Relaxed structures from a DFT study of an O vacancy near the interface of amorphous SiO2 on amorphous InGaZnO4 (model 2)

They can include metastable forms and reference structures, such as a clean host or a free molecule. Learned potentials proposed many of the starting structures, and made any amorphous part.

A reaction's end (Ga20HIn20O149Si35Zn20, charge +1), relaxed in r2SCAN:
245
Lattice="11 0 0 0 11 0 0 0 26.7144" pbc="T T T"
O 6.978 1.473 0.132
In 8.646 6.131 0.109
In 0.043 9.029 0.059
Zn 9.014 1.091 0.207
O 3.504 9.07 0.15
Zn 10.637 3.505 0.646
O 6.724 6.921 0.748
O 6.783 9.507 0.932
Zn 5.901 0.218 1.042
O 9.74 10.484 1
Ga 2.535 10.534 1.126
Zn 2.689 7.562 1.244
O 9.748 7.702 1.262
O 9.415 2.361 1.731
Zn 2.267 2.589 1.712
O 3.993 6.236 1.684
O 4.222 0.052 1.819
O 1.429 9.178 1.823
O 0.914 4.11 2.048
O 8.95 5.237 2.047
O 1.6 0.863 2.159
In 8.486 9.223 2.277
Zn 10.769 6.459 2.36
Zn 10.539 0.729 2.456
In 5.746 6.662 2.599
In 7.97 3.363 2.82
O 3.481 3.325 2.945
O 1.54 6.836 2.923
In 2.89 5.266 3.217
O 6.561 1.962 3.367
O 7.504 7.638 3.454
Ga 4.556 10.256 3.484
O 8.922 10.823 3.541
O 6.763 5.051 3.664
Ga 1.625 8.587 3.651
O 3.527 8.752 3.715
Ga 8.5 5.987 3.817
O 6.358 10.166 3.772
In 0.149 3.63 3.92
Zn 4.763 2.392 4.013
O 0.136 1.636 4.232
Zn 1.902 0.826 4.282
O 10.124 6.672 4.349
O 9.192 4.068 4.442
O 4.464 6.276 4.413
O 3.851 0.622 4.51
Ga 7.323 0.643 4.49
O 0.904 10.015 4.62
O 1.584 4.682 5.116
Zn 6.886 8.671 5.143
Zn 10.059 0.088 5.165
Ga 5.727 5.147 5.355
Ga 3.714 7.722 5.466
O 1.785 7.778 5.542
O 8.627 1.379 5.647
O 4.552 3.656 5.572
O 5.029 9.011 5.975
O 6.651 6.741 6.118
O 8.332 9.574 6.088
O 6.188 0.949 6.236
Ga 2.778 3.63 6.175
In 0.233 6.351 6.157
O 2.332 1.822 6.26
O 7.033 4.22 6.415
In 4.311 0.061 6.528
In 9.048 3.265 6.478
Ga 1.08 9.491 6.47
O 10.976 10.985 6.929
O 3.985 6.65 7.014
O 9.537 5.338 7.072
Zn 7.886 0.401 7.317
Zn 6.17 2.678 7.289
Ga 7.735 5.807 7.322
O 2.687 9.882 7.262
Ga 0.885 1.491 7.424
O 10.914 3.052 7.445
O 10.862 8.317 7.43
Zn 5.562 7.74 7.507
Ga 9.04 8.841 7.591
O 2.805 4.119 7.933
O 8.051 2.272 8.152
O 1.069 6.093 8.194
Ga 2.979 5.976 8.377
O 8.189 7.405 8.358
O 4.425 0.621 8.586
Zn 0.144 4.453 8.798
O 8.369 10.129 8.787
Zn 3.352 2.492 8.875
O 5.407 3.059 9.009
O 1.677 1.42 9.084
O 7.207 5.228 9.059
O 5.411 8.745 9.055
Ga 0.661 7.817 9.23
In 3.53 9.719 9.183
O 2.577 7.74 9.533
Ga 8.606 2.692 9.841
O 4.199 5.775 9.8
Ga 8.72 6.162 9.817
Ga 5.668 4.644 9.92
O 0.505 9.577 10.019
Zn 9.819 10.56 10.043
O 9.97 1.496 10.157
O 9.495 4.374 10.167
O 10.322 7.073 10.227
In 7.014 8.93 10.327
In 5.28 1.338 10.444
Ga 0.703 1.964 10.522
O 3.681 2.626 10.847
O 1.038 3.81 10.779
O 7.354 2.138 11.114
Ga 3.719 7.077 11.134
O 3.488 10.592 11.066
O 7.88 7.103 11.18
O 6.086 10.618 11.323
O 8.717 9.727 11.531
Ga 2.733 3.908 11.647
O 5.915 4.729 11.748
In 1.564 10.102 11.74
Zn 10.557 4.644 11.933
O 5.317 7.869 11.872
O 0.916 1.095 12.106
O 2.998 5.67 12.221
In 9.657 7.935 12.253
O 2.711 8.255 12.264
In 7.615 0.378 12.475
Zn 6.928 3.38 12.683
O 10.783 6.286 12.833
In 6.696 6.399 12.782
In 4.391 9.642 12.774
Zn 1.477 7.014 13.142
O 0.297 9.061 13.281
O 2.571 3.405 13.412
O 6.177 1.837 13.499
O 8.091 4.729 13.526
O 10.346 3.456 13.618
O 8.171 7.573 13.834
O 2.442 10.472 13.8
O 9.001 0.736 13.851
In 0.949 2.082 13.908
O 5.621 10.474 14.194
In 3.476 5.041 14.26
O 5.283 6.19 14.409
Si 1.132 9.836 14.478
Si 9.177 4.095 14.584
Si 5.618 0.988 14.776
O 0.172 0.054 15.005
O 2.165 6.47 15.032
Si 9.527 10.99 15.153
O 4.159 1.521 15.256
O 8.945 9.509 15.332
O 8.297 3.031 15.439
Si 8.164 8.109 15.361
O 4.017 8.204 15.6
O 1.646 2.458 15.747
Si 5.298 7.212 15.706
O 1.423 8.877 15.737
O 9.848 5.022 15.754
O 6.595 8.131 15.793
Si 2.508 7.724 16.017
O 6.608 1.149 16.064
Si 3.167 2.396 16.166
O 3.873 3.972 16.172
O 9.201 0.799 16.505
Si 7.992 1.867 16.513
O 8.879 7.252 16.51
O 5.102 6.204 16.958
Si 9.38 5.837 17.081
Si 4.647 4.734 17.443
O 2.517 7.42 17.587
O 3.171 1.94 17.704
O 5.901 3.864 17.884
O 8.193 5.084 17.882
O 7.984 2.438 18.024
O 10.527 6.136 18.181
O 0.732 0.802 18.413
Si 7.389 3.846 18.529
O 3.641 4.838 18.674
Si 2.018 1.764 18.817
Si 2.537 7.899 19.132
O 9.812 9.79 19.249
O 1.422 3.187 19.296
O 2.927 9.454 19.306
Si 10.825 0.053 19.545
Si 10.836 6.543 19.724
O 1.096 7.544 19.743
O 2.865 1.038 20.003
O 3.611 7.075 19.994
O 7.366 3.921 20.143
Si 3.803 5.491 20.157
O 9.92 1.144 20.358
O 9.672 7.429 20.45
O 0.143 5.16 20.534
Si 2.518 10.528 20.459
Si 9.27 8.995 20.602
O 0.923 10.457 20.59
Si 1.283 4.008 20.683
O 5.282 5.352 20.729
O 7.681 9.05 20.986
O 2.681 4.756 21.056
Si 6.449 4.46 21.371
Si 9.384 0.598 21.796
O 1.004 2.886 21.819
O 9.804 9.984 21.839
O 7.759 0.55 21.906
O 3.159 10.227 21.885
O 5.706 3.235 22.122
Si 7.236 10.023 22.236
O 7.276 5.359 22.404
O 5.653 9.869 22.363
O 10.032 1.526 22.947
Si 4.314 10.538 22.944
O 4.6 1.103 23.153
Si 0.458 2.265 23.193
O 9.63 4.985 23.433
O 8.735 7.377 23.406
Si 5.133 2.575 23.455
Si 8.248 5.831 23.601
O 7.856 9.753 23.727
O 1.363 1.201 24.043
O 3.861 3.361 24.135
O 0.474 3.465 24.268
O 0.955 6.008 24.278
Si 8.855 8.662 24.383
O 3.847 9.928 24.361
Si 10.8 4.893 24.516
O 6.334 2.599 24.566
O 3.22 7.359 24.812
O 10.312 9.101 24.849
O 7.655 5.602 25.069
Si 2.062 6.383 25.394
Si 3.977 8.686 25.372
O 5.564 8.361 25.461
Si 1.186 1.267 25.666
Si 3.427 3.524 25.68
O 8.139 8.223 25.82
O 2.757 4.97 25.923
O 10.289 4.938 26.08
O 10.764 1.816 26.222
Si 6.32 2.82 26.164
O 2.356 2.373 26.262
O 1.52 10.809 26.279
O 4.769 3.177 26.584
O 1.313 7.156 26.604
Si 6.698 8.282 26.57
H 7.17 3.896 26.705

A reaction's end (Ga20HIn20O149Si35Zn20, charge +1), relaxed in r2SCAN:
245
Lattice="11 0 0 0 11 0 0 0 26.7144" pbc="T T T"
O 4.694 3.155 0.044
O 6.919 1.341 0.09
O 3.519 9.028 0.149
In 0.04 9.069 0.096
Zn 8.99 1.089 0.205
In 8.739 6.164 0.195
Zn 10.64 3.474 0.63
O 6.736 6.746 0.67
Zn 5.846 0.052 0.93
O 6.755 9.354 0.873
O 9.69 10.48 0.993
Ga 2.534 10.522 1.138
Zn 2.655 7.541 1.25
O 9.742 7.754 1.279
O 9.408 2.365 1.717
O 3.969 6.226 1.676
O 4.217 0.014 1.807
Zn 2.27 2.554 1.763
O 1.431 9.164 1.819
O 0.927 4.062 2.003
O 9.049 5.254 2.06
O 1.58 0.835 2.154
In 7.66 3.431 2.297
In 8.428 9.232 2.305
Zn 10.497 0.744 2.469
Zn 10.711 6.549 2.476
In 5.72 6.65 2.592
O 1.518 6.838 2.93
O 3.486 3.32 2.963
In 2.85 5.244 3.224
O 6.56 1.993 3.367
O 7.481 7.594 3.414
Ga 4.575 10.248 3.49
O 8.936 10.822 3.534
O 6.707 5.034 3.611
Ga 1.64 8.592 3.663
O 3.536 8.743 3.697
O 6.392 10.168 3.716
In 0.007 3.617 3.819
Ga 8.468 5.852 3.855
Zn 4.781 2.384 4.019
O 0.123 1.637 4.227
Zn 1.888 0.837 4.297
Ga 7.347 0.692 4.434
O 9.091 4.05 4.398
O 4.429 6.258 4.412
O 10.048 6.681 4.396
O 3.845 0.609 4.495
O 0.905 10.011 4.623
O 1.516 4.647 5.066
Zn 6.898 8.652 5.112
Zn 10.06 0.067 5.171
Ga 5.704 5.123 5.329
Ga 3.713 7.713 5.464
O 1.781 7.766 5.533
O 4.524 3.644 5.573
O 8.625 1.333 5.66
O 5.037 9.011 5.935
Ga 2.73 3.613 6.13
In 0.226 6.329 6.138
O 6.646 6.727 6.091
O 8.341 9.541 6.058
O 6.172 0.953 6.222
O 2.313 1.798 6.248
In 9.01 3.25 6.411
O 7.005 4.221 6.408
In 4.302 0.064 6.518
Ga 1.078 9.478 6.474
O 10.975 10.965 6.938
O 3.977 6.667 7.027
O 9.526 5.316 7.098
O 2.696 9.856 7.246
Zn 7.856 0.393 7.298
Zn 6.142 2.674 7.279
Ga 7.713 5.793 7.318
Ga 0.862 1.49 7.415
O 10.872 3.033 7.406
O 10.858 8.305 7.43
Zn 5.571 7.745 7.479
Ga 9.036 8.829 7.57
O 2.787 4.111 7.887
O 8.028 2.278 8.128
O 1.054 6.087 8.181
O 8.176 7.401 8.349
Ga 2.961 5.951 8.361
O 4.402 0.62 8.577
Zn 0.013 4.487 8.701
O 8.361 10.124 8.762
Zn 3.326 2.507 8.866
O 5.383 3.059 9.003
O 5.41 8.748 9.029
O 1.654 1.437 9.077
O 7.172 5.24 9.06
Ga 0.648 7.808 9.227
In 3.526 9.709 9.171
O 2.562 7.739 9.538
Ga 8.588 2.696 9.812
O 4.147 5.743 9.81
Ga 8.695 6.167 9.812
Ga 5.639 4.641 9.919
O 0.491 9.57 10.02
Zn 9.818 10.567 10.008
O 9.952 1.501 10.148
O 9.478 4.38 10.146
O 10.309 7.063 10.227
In 7.013 8.936 10.295
In 5.254 1.338 10.428
Ga 0.682 1.987 10.515
O 3.664 2.633 10.846
O 1.028 3.813 10.817
O 7.342 2.15 11.095
Ga 3.681 7.075 11.127
O 3.475 10.593 11.05
O 7.866 7.114 11.177
O 6.081 10.618 11.296
O 8.718 9.731 11.506
Ga 2.725 3.916 11.659
O 5.898 4.736 11.747
In 1.551 10.112 11.734
O 5.291 7.863 11.845
Zn 10.57 4.672 11.914
O 0.894 1.099 12.095
O 2.966 5.686 12.238
In 9.645 7.941 12.244
O 2.694 8.264 12.273
In 7.62 0.39 12.428
Zn 6.919 3.387 12.669
In 4.385 9.641 12.745
In 6.673 6.411 12.771
O 10.771 6.3 12.85
Zn 1.45 7.059 13.185
O 0.298 9.056 13.3
O 2.577 3.423 13.431
O 6.179 1.827 13.471
O 8.067 4.734 13.543
O 10.329 3.461 13.605
O 8.154 7.576 13.83
O 2.436 10.49 13.789
O 8.964 0.698 13.855
In 0.942 2.098 13.889
O 5.602 10.463 14.173
In 3.443 5.092 14.265
O 5.26 6.235 14.406
Si 1.134 9.857 14.48
Si 9.167 4.092 14.58
Si 5.609 0.979 14.739
O 0.164 0.075 14.988
O 2.165 6.517 15.116
Si 9.523 10.964 15.145
O 4.152 1.527 15.211
O 8.298 3.019 15.437
Si 8.161 8.095 15.362
O 8.995 9.465 15.353
O 4.021 8.257 15.625
O 1.637 2.468 15.735
Si 5.289 7.25 15.704
O 9.853 5.002 15.762
O 6.594 8.158 15.799
O 1.428 8.931 15.764
O 6.59 1.135 16.036
Si 3.168 2.409 16.117
O 3.887 3.981 16.14
Si 2.519 7.792 16.078
O 9.184 0.768 16.497
Si 7.979 1.836 16.483
O 8.826 7.203 16.519
O 5.077 6.23 16.952
Si 9.402 5.821 17.09
Si 4.652 4.745 17.411
O 3.187 1.948 17.655
O 2.561 7.59 17.672
O 5.929 3.908 17.853
O 7.956 2.387 18.002
O 8.281 5.032 17.959
O 10.569 6.195 18.157
O 0.783 0.744 18.422
Si 7.404 3.802 18.512
O 3.632 4.813 18.639
Si 2.043 1.759 18.769
O 1.385 3.16 19.246
Si 2.598 7.925 19.253
O 9.93 9.747 19.297
Si 10.897 0.043 19.594
O 3.023 9.443 19.609
Si 10.866 6.536 19.718
O 1.151 7.505 19.826
O 2.93 1.099 19.956
O 3.677 7.013 20.024
O 7.342 3.791 20.131
Si 3.779 5.417 20.14
O 9.931 1.114 20.364
O 0.1 5.118 20.496
O 9.7 7.404 20.472
Si 1.239 3.965 20.641
Si 9.316 8.973 20.625
Si 2.596 10.66 20.6
O 0.994 10.565 20.707
O 5.214 5.141 20.766
O 2.624 4.724 21.019
O 7.717 9.039 20.982
Si 6.488 4.394 21.357
Si 9.414 0.575 21.809
O 0.983 2.847 21.787
O 7.793 0.531 21.929
O 9.831 9.958 21.874
O 3.239 10.685 22.062
O 7.366 5.492 22.155
Si 7.245 10.011 22.223
O 5.652 9.919 22.316
O 5.978 3.262 22.391
O 10.046 1.504 22.963
Si 4.461 10.68 23.091
Si 0.479 2.238 23.184
O 9.645 4.93 23.332
Si 8.339 5.868 23.355
O 8.866 7.377 23.376
O 5.052 1.111 23.591
O 7.81 9.679 23.727
Si 5.38 2.677 23.756
O 1.392 1.195 24.041
O 3.976 3.364 24.245
O 0.486 3.459 24.239
O 0.902 6.009 24.282
Si 8.87 8.655 24.385
O 3.932 9.921 24.405
Si 10.78 4.865 24.473
H 7.168 4.697 24.847
O 7.595 5.581 24.822
O 3.155 7.364 24.778
O 6.488 3.062 24.936
O 10.281 9.154 24.888
Si 2.023 6.378 25.397
O 5.54 8.196 25.425
Si 3.973 8.639 25.371
Si 1.187 1.253 25.666
Si 3.428 3.517 25.764
O 8.127 8.047 25.75
O 2.724 4.966 25.916
O 10.157 4.892 25.997
O 10.751 1.799 26.18
O 2.335 2.362 26.263
O 1.527 10.792 26.275
Si 6.682 8.128 26.525
Si 6.336 2.899 26.61
O 1.27 7.149 26.6

A reaction's end (Ga20HIn20O149Si35Zn20, charge +1), relaxed in r2SCAN:
245
Lattice="11 0 0 0 11 0 0 0 26.7144" pbc="T T T"
O 3.461 9.065 0.136
In 0.045 9.198 0.129
Zn 9.257 1.331 0.388
In 8.721 6.341 0.403
Zn 10.812 3.752 0.713
O 6.668 6.86 0.75
O 7.466 1.811 0.873
O 6.759 9.539 0.867
Ga 2.682 10.595 1.14
O 9.838 10.62 1.066
Zn 6.171 0.539 1.217
Zn 2.601 7.567 1.205
O 9.722 7.912 1.423
O 3.907 6.279 1.685
O 4.42 0.052 1.772
Zn 2.482 2.625 1.754
O 1.498 9.281 1.831
O 9.868 2.556 2.027
O 1.161 4.163 2.08
O 9.049 5.247 2.123
O 1.795 0.92 2.227
In 8.352 9.351 2.36
Zn 10.73 0.7 2.546
In 7.934 3.156 2.629
In 5.679 6.587 2.629
Zn 10.658 6.752 2.665
O 3.747 3.423 2.878
O 1.502 6.917 2.936
In 2.814 5.255 3.205
O 7.467 7.547 3.428
Ga 4.673 10.245 3.444
O 6.597 1.913 3.577
O 6.716 4.942 3.606
Ga 1.736 8.647 3.648
O 8.99 10.878 3.584
O 3.622 8.751 3.704
In 0.039 3.542 3.757
O 6.481 10.112 3.755
Ga 8.431 5.823 3.889
Zn 4.8 2.385 4.075
O 0.245 1.604 4.336
Zn 2.011 0.828 4.369
O 9.123 3.994 4.429
O 4.436 6.213 4.428
O 3.957 0.571 4.524
O 9.991 6.655 4.505
Ga 7.388 0.591 4.62
O 0.986 10.013 4.647
O 1.54 4.614 5.069
Zn 6.936 8.556 5.138
Zn 10.14 0.062 5.202
Ga 5.723 5.062 5.334
O 1.825 7.741 5.544
Ga 3.75 7.678 5.483
O 4.542 3.606 5.642
O 8.711 1.296 5.768
O 5.091 8.947 5.97
O 8.368 9.498 6.048
O 6.668 6.654 6.09
Ga 2.738 3.599 6.164
In 0.261 6.286 6.172
O 6.257 0.865 6.311
O 2.388 1.767 6.295
O 7.046 4.16 6.404
In 9.082 3.222 6.472
Ga 1.129 9.427 6.485
In 4.378 10.983 6.543
O 4.011 6.619 7.04
O 0.029 10.908 6.972
O 9.56 5.266 7.129
Zn 6.182 2.639 7.302
Ga 7.744 5.734 7.316
O 2.745 9.811 7.259
Zn 7.939 0.392 7.413
Ga 0.914 1.438 7.43
O 10.888 8.26 7.43
O 10.937 2.99 7.466
Zn 5.608 7.68 7.51
Ga 9.063 8.785 7.556
O 2.782 4.081 7.927
O 8.054 2.275 8.182
O 1.083 6.059 8.207
O 8.193 7.357 8.325
Ga 2.988 5.926 8.376
O 4.439 0.579 8.594
Zn 0.126 4.421 8.782
O 8.403 10.063 8.782
Zn 3.356 2.453 8.854
O 5.399 3.022 9.013
O 5.434 8.711 9.044
O 1.693 1.366 9.098
O 7.19 5.203 9.061
Ga 0.669 7.781 9.232
In 3.554 9.677 9.189
O 2.585 7.713 9.548
O 4.18 5.723 9.813
Ga 8.715 6.139 9.8
Ga 8.606 2.682 9.865
Ga 5.658 4.606 9.921
O 0.512 9.541 10.018
Zn 9.839 10.532 10.039
O 9.963 1.468 10.164
O 9.488 4.36 10.179
O 10.32 7.046 10.225
In 7.028 8.913 10.314
In 5.263 1.307 10.454
Ga 0.699 1.941 10.507
O 3.667 2.595 10.841
O 1.028 3.784 10.774
O 7.348 2.122 11.129
Ga 3.7 7.049 11.128
O 3.5 10.563 11.067
O 7.875 7.087 11.162
O 6.093 10.588 11.318
O 8.722 9.711 11.525
Ga 2.724 3.882 11.632
In 1.57 10.084 11.726
O 5.893 4.7 11.751
Zn 10.559 4.64 11.917
O 5.301 7.836 11.859
O 0.906 1.069 12.091
O 2.962 5.65 12.211
In 9.651 7.914 12.237
O 2.703 8.232 12.275
In 7.617 0.364 12.456
Zn 6.903 3.355 12.694
O 10.768 6.27 12.844
In 6.685 6.378 12.756
In 4.386 9.603 12.769
Zn 1.457 7.007 13.146
O 0.285 9.047 13.264
O 2.565 3.38 13.402
O 6.128 1.807 13.484
O 8.075 4.72 13.51
O 10.337 3.451 13.603
O 8.992 0.742 13.835
O 8.15 7.56 13.811
O 2.43 10.462 13.786
In 0.931 2.068 13.878
In 3.455 5.034 14.23
O 5.598 10.437 14.195
O 5.266 6.177 14.384
Si 1.117 9.827 14.455
Si 9.163 4.085 14.561
Si 5.584 0.953 14.761
O 0.156 0.04 14.987
O 2.157 6.457 15.048
Si 9.515 10.981 15.129
O 4.129 1.47 15.276
Si 8.147 8.101 15.333
O 8.915 9.508 15.298
O 8.272 3.012 15.395
O 4.009 8.202 15.57
O 1.606 2.422 15.728
Si 5.281 7.199 15.677
O 1.405 8.871 15.715
O 9.824 5.001 15.75
O 6.585 8.104 15.788
O 6.591 1.118 16.035
Si 2.501 7.732 16.003
Si 3.126 2.372 16.145
O 3.84 3.944 16.118
O 9.189 0.787 16.483
Si 7.972 1.843 16.461
O 8.887 7.259 16.48
O 5.065 6.186 16.925
Si 9.332 5.831 17.056
Si 4.579 4.723 17.392
O 2.515 7.497 17.586
O 3.109 1.971 17.703
O 8.095 5.09 17.799
O 5.81 3.838 17.875
O 7.945 2.432 17.964
O 10.433 6.114 18.21
O 0.675 0.819 18.443
Si 7.328 3.831 18.445
O 3.503 4.871 18.566
Si 1.958 1.796 18.816
Si 2.487 7.955 19.131
O 1.332 3.208 19.296
O 9.772 9.828 19.309
O 2.912 9.493 19.375
Si 10.794 0.082 19.599
Si 10.781 6.577 19.725
O 1.021 7.602 19.689
O 2.814 1.094 20.012
O 3.524 7.084 19.993
O 7.346 3.873 20.06
Si 3.714 5.496 20.051
O 9.911 1.16 20.452
O 5.231 5.321 20.491
O 9.631 7.455 20.489
Si 2.494 10.589 20.503
O 0.116 5.217 20.566
O 0.901 10.481 20.632
Si 1.232 4.038 20.68
Si 9.245 9.023 20.655
O 2.657 4.752 21.011
O 7.66 9.092 21.047
Si 6.363 4.451 21.197
O 0.953 2.95 21.841
Si 9.42 0.599 21.899
O 9.8 9.973 21.916
O 3.134 10.366 21.947
O 7.797 0.577 22.043
O 5.623 3.278 22.019
O 7.161 5.464 22.154
Si 7.218 10.061 22.298
O 5.628 9.983 22.351
Si 4.314 10.652 22.986
O 10.099 1.505 23.051
O 4.625 1.204 23.255
Si 0.454 2.381 23.253
Si 5.061 2.723 23.412
Si 7.945 5.813 23.488
O 8.572 7.295 23.5
O 9.244 4.866 23.59
O 7.77 9.691 23.796
O 3.752 3.543 23.976
O 1.476 1.457 24.117
O 0.339 3.655 24.235
O 0.539 6.258 24.231
Si 8.774 8.609 24.448
O 3.908 10.014 24.401
O 6.25 2.944 24.524
Si 10.543 5.003 24.526
O 2.974 7.55 24.681
O 6.97 5.503 24.789
O 10.211 9.063 24.929
Si 1.763 6.623 25.25
Si 3.907 8.723 25.35
Si 3.385 3.923 25.513
O 5.46 8.229 25.473
Si 6.331 4.194 25.566
Si 1.399 1.506 25.747
O 2.388 5.167 25.675
O 8.049 8.053 25.844
O 10.049 5.051 26.103
O 4.823 4.314 26.191
O 1.692 0.027 26.312
O 10.996 2.071 26.338
O 2.627 2.614 26.262
O 1.149 7.332 26.563
Si 6.594 8.257 26.602
H 7.26 3.994 26.688

A reaction's end (Ga20HIn20O149Si35Zn20, charge +1), relaxed in r2SCAN:
245
Lattice="11 0 0 0 11 0 0 0 26.7144" pbc="T T T"
Zn 9.24 1.114 0.091
O 3.463 8.985 0.111
In 0.014 9.104 0.115
In 8.78 6.239 0.372
Zn 10.703 3.564 0.709
Zn 5.947 0.069 0.765
O 6.701 6.613 0.789
O 6.573 9.217 0.986
O 9.772 10.519 1.022
Ga 2.605 10.536 1.102
Zn 2.574 7.521 1.199
O 9.712 7.843 1.399
O 9.385 2.416 1.639
O 4.333 0.039 1.69
O 3.924 6.298 1.705
Zn 2.392 2.58 1.756
O 1.464 9.21 1.798
In 7.545 3.443 1.973
O 1.688 0.869 2.137
O 1.022 4.062 2.063
O 9.104 5.239 2.161
In 8.344 9.287 2.347
Zn 10.53 0.774 2.453
In 5.669 6.678 2.682
Zn 10.651 6.712 2.668
O 3.684 3.422 2.808
O 1.496 6.885 2.941
O 6.609 2.021 3.215
In 2.827 5.254 3.21
Ga 4.647 10.296 3.401
O 7.46 7.6 3.457
O 8.967 10.868 3.522
O 6.704 5.006 3.601
Ga 1.711 8.641 3.642
O 3.602 8.794 3.683
O 6.454 10.216 3.707
In 0.006 3.636 3.832
Ga 8.443 5.801 3.922
Zn 4.842 2.421 3.957
O 0.152 1.644 4.173
Zn 1.929 0.844 4.261
O 3.901 0.645 4.423
Ga 7.397 0.779 4.372
O 4.417 6.259 4.446
O 9.97 6.757 4.515
O 9.185 4.126 4.556
O 0.951 10.04 4.607
O 1.557 4.651 5.049
Zn 6.924 8.676 5.128
Zn 10.088 0.105 5.162
Ga 5.723 5.109 5.328
O 4.544 3.63 5.536
Ga 3.736 7.74 5.484
O 1.808 7.79 5.529
O 8.65 1.375 5.643
O 5.076 9.026 5.946
Ga 2.761 3.616 6.117
O 6.666 6.72 6.092
O 8.359 9.576 6.077
O 6.192 0.998 6.174
O 2.34 1.796 6.217
In 0.224 6.349 6.178
O 7.018 4.225 6.43
In 4.327 0.089 6.47
In 9.042 3.262 6.483
Ga 1.105 9.489 6.456
O 0.002 10.979 6.918
O 4 6.7 7.047
O 9.544 5.332 7.217
O 2.725 9.883 7.221
Zn 7.868 0.387 7.257
Zn 6.164 2.671 7.29
Ga 7.719 5.8 7.337
Ga 0.901 1.494 7.41
O 10.923 3.045 7.429
O 10.88 8.319 7.433
Zn 5.609 7.755 7.488
Ga 9.055 8.842 7.581
O 2.837 4.116 7.869
O 8.043 2.263 8.147
O 1.084 6.091 8.189
Ga 2.985 5.956 8.359
O 8.164 7.431 8.361
O 4.441 0.629 8.55
Zn 0.026 4.499 8.74
O 8.377 10.142 8.766
Zn 3.356 2.515 8.859
O 5.41 3.061 9.015
O 5.425 8.749 9.043
O 1.69 1.432 9.072
O 7.173 5.259 9.076
In 3.552 9.724 9.149
Ga 0.669 7.821 9.233
O 2.58 7.76 9.541
Ga 8.596 2.687 9.837
O 4.148 5.738 9.822
Ga 8.709 6.17 9.813
Ga 5.647 4.645 9.932
O 0.498 9.58 10.02
Zn 9.825 10.577 10.022
O 9.976 1.508 10.146
O 9.472 4.377 10.178
O 10.323 7.068 10.219
In 7.041 8.943 10.288
In 5.264 1.332 10.428
Ga 0.708 1.988 10.504
O 3.675 2.638 10.84
O 1.034 3.821 10.804
O 3.491 10.598 11.039
O 7.349 2.139 11.117
Ga 3.691 7.083 11.13
O 7.882 7.117 11.185
O 6.087 10.614 11.307
O 8.725 9.738 11.517
Ga 2.732 3.922 11.649
In 1.567 10.115 11.729
O 5.901 4.735 11.76
Zn 10.562 4.659 11.929
O 5.298 7.858 11.859
O 0.911 1.104 12.088
O 2.972 5.688 12.241
In 9.654 7.943 12.249
O 2.702 8.271 12.277
In 7.612 0.38 12.458
Zn 6.919 3.382 12.682
In 4.401 9.645 12.74
O 10.777 6.297 12.846
In 6.683 6.412 12.775
Zn 1.465 7.04 13.167
O 0.293 9.066 13.286
O 2.586 3.411 13.42
O 6.17 1.835 13.498
O 8.074 4.73 13.546
O 10.335 3.455 13.622
O 8.158 7.584 13.838
O 2.43 10.497 13.79
O 8.963 0.716 13.873
In 0.953 2.09 13.889
O 5.619 10.463 14.18
In 3.46 5.066 14.264
O 5.268 6.215 14.414
Si 1.127 9.853 14.473
Si 9.167 4.089 14.589
Si 5.612 0.975 14.764
O 0.159 0.065 15.002
O 2.167 6.49 15.091
O 4.148 1.492 15.249
Si 9.518 10.979 15.165
Si 8.155 8.104 15.369
O 8.965 9.488 15.367
O 8.289 3.029 15.456
O 4.016 8.232 15.635
O 1.639 2.459 15.738
Si 5.287 7.228 15.713
O 1.424 8.908 15.743
O 9.846 5.006 15.769
O 6.588 8.141 15.81
O 6.592 1.139 16.062
Si 3.163 2.383 16.146
Si 2.507 7.762 16.057
O 3.896 3.948 16.154
O 9.187 0.788 16.519
Si 7.976 1.852 16.511
O 8.839 7.221 16.521
O 5.077 6.206 16.96
Si 9.383 5.825 17.09
Si 4.632 4.73 17.429
O 2.517 7.529 17.646
O 3.155 1.921 17.687
O 5.892 3.901 17.934
O 8.236 5.056 17.943
O 7.948 2.415 18.031
O 10.546 6.172 18.168
O 0.725 0.758 18.446
Si 7.389 3.829 18.549
O 3.566 4.815 18.619
Si 2.007 1.744 18.8
Si 2.563 7.896 19.217
O 1.365 3.157 19.259
O 9.863 9.755 19.293
O 2.977 9.427 19.52
Si 10.844 0.034 19.606
Si 10.833 6.52 19.726
O 1.127 7.477 19.822
O 2.869 1.06 20.001
O 3.656 7.011 20.005
Si 3.73 5.413 20.12
O 7.368 3.868 20.175
O 9.914 1.08 20.452
O 0.045 5.105 20.514
O 9.671 7.393 20.474
Si 1.2 3.969 20.645
Si 9.291 8.959 20.623
Si 2.539 10.585 20.571
O 5.162 5.096 20.722
O 0.943 10.483 20.676
O 2.574 4.748 21.018
O 7.694 9.041 20.966
Si 6.379 4.309 21.375
O 0.946 2.852 21.785
Si 9.459 0.505 21.908
O 9.83 9.88 21.906
O 3.145 10.473 22.046
O 7.843 0.482 22.093
O 5.83 3.049 22.225
O 5.636 9.973 22.232
Si 7.232 9.965 22.24
O 7.039 5.328 22.44
Si 4.392 10.596 23.035
O 10.152 1.403 23.059
Si 0.511 2.285 23.216
O 4.777 1.078 23.538
Si 5.211 2.605 23.636
O 9.272 4.649 23.6
Si 7.96 5.579 23.709
O 8.589 7.059 23.692
O 7.709 9.47 23.722
O 1.558 1.371 24.059
O 3.899 3.48 24.074
O 0.437 3.558 24.205
O 0.538 6.146 24.217
O 4.057 9.824 24.392
Si 10.582 4.864 24.517
Si 8.721 8.475 24.486
O 2.925 7.457 24.645
O 6.324 2.805 24.853
O 10.147 8.993 24.93
O 7.201 5.232 25.165
Si 1.746 6.518 25.247
Si 3.906 8.556 25.348
O 5.404 7.916 25.515
Si 3.423 3.847 25.586
Si 1.429 1.41 25.689
H 6.973 1.405 25.737
O 2.417 5.088 25.689
O 8 8.006 25.911
Si 6.408 4.004 26.035
O 10.097 4.932 26.091
O 0 1.938 26.247
O 1.698 10.916 26.228
O 2.625 2.522 26.256
O 4.81 4.213 26.373
O 7.316 0.862 26.47
O 1.129 7.242 26.552
Si 6.533 7.987 26.643
